Crystal record: MgTl2HfTe4 (P4/nbm)

This crystal was derived from MgTl2SnTe4 (I-42m; itself a constructed crystal) by replacing Sn by Hf, then rearranging the Mg and Hf atoms into a pattern of space group P4/nbm.

How was it computed?
We optimised the atoms and lattice with plane-wave r2SCAN in VASP, keeping the symmetry. We then ran the hybrid HSE06 (VASP) on the result.

Computing times, on virtual CPUs of a shared Intel Xeon server
Method | k-points | One run
r2SCAN (VASP) | 5×4×4 | not given
r2SCAN (GPAW) | 5×4×4 | 29 min on 8 CPUs
SCAN (VASP) | 5×4×4 | not given
TM (VASP) | 5×4×4 | not given
HSE06 (VASP) | 6×4×4 | not given
r2SCAN50 (VASP) | 3×2×2 | not given
One run is the wall time to compute the 16-atom cell from scratch, at fixed geometry with those k-points, plus any analysis of its bands, orbitals and charges, which differs between methods. HSE06 (VASP) takes its exact exchange from every second k-point along each axis.

Spin-orbit coupling is left out of the properties listed below, though the crystal holds Te and Tl.

What does the calculation predict?
Band gap (eV): r2SCAN gives 1.44, HSE06 gives 1.66
Formation energy (eV/atom): r2SCAN gives −0.711
Volume per atom (Å³): r2SCAN gives 34.13
Harmonic-mean electron mass (m_e): r2SCAN gives 0.400

In r2SCAN the gap is direct in this ordered cell; the valence edge is mainly Te p. r2SCAN50 typically makes a semiconductor's gap 2.2 eV too wide. The hybrid r2SCAN50 in the program VASP disagrees on the band gap, giving 3.57 eV. Local-orbital vdW-DF2 in the program SIESTA disagrees on the volume per atom, giving 38.52 Å³.

What is known of its stability?
At 0 K, the machine-learned potential PET-OMAD-S finds a vibration that is very soft or unstable. In r2SCAN another ordering, of space group I-42m, lies 4 meV/atom lower.

Where are the atoms?
The crystal is tetragonal (P4/nbm). Its primitive cell in extended XYZ format, in Å:
16
Lattice="0 0 -7.1302 0 8.751 0 8.751 0 0" pbc="T T T"
Mg 0 0 0
Mg 4.376 4.376 0
Hf 4.376 4.376 -3.565
Hf 0 0 -3.565
Te 7.242 1.509 -5.293
Te 2.867 5.884 -1.837
Te 1.509 1.509 -1.837
Te 5.884 5.884 -5.293
Te 1.509 7.242 -5.293
Te 5.884 2.867 -1.837
Te 2.867 2.867 -5.293
Te 7.242 7.242 -1.837
Tl 4.376 0 0
Tl 0 4.376 -3.565
Tl 0 4.376 0
Tl 4.376 0 -3.565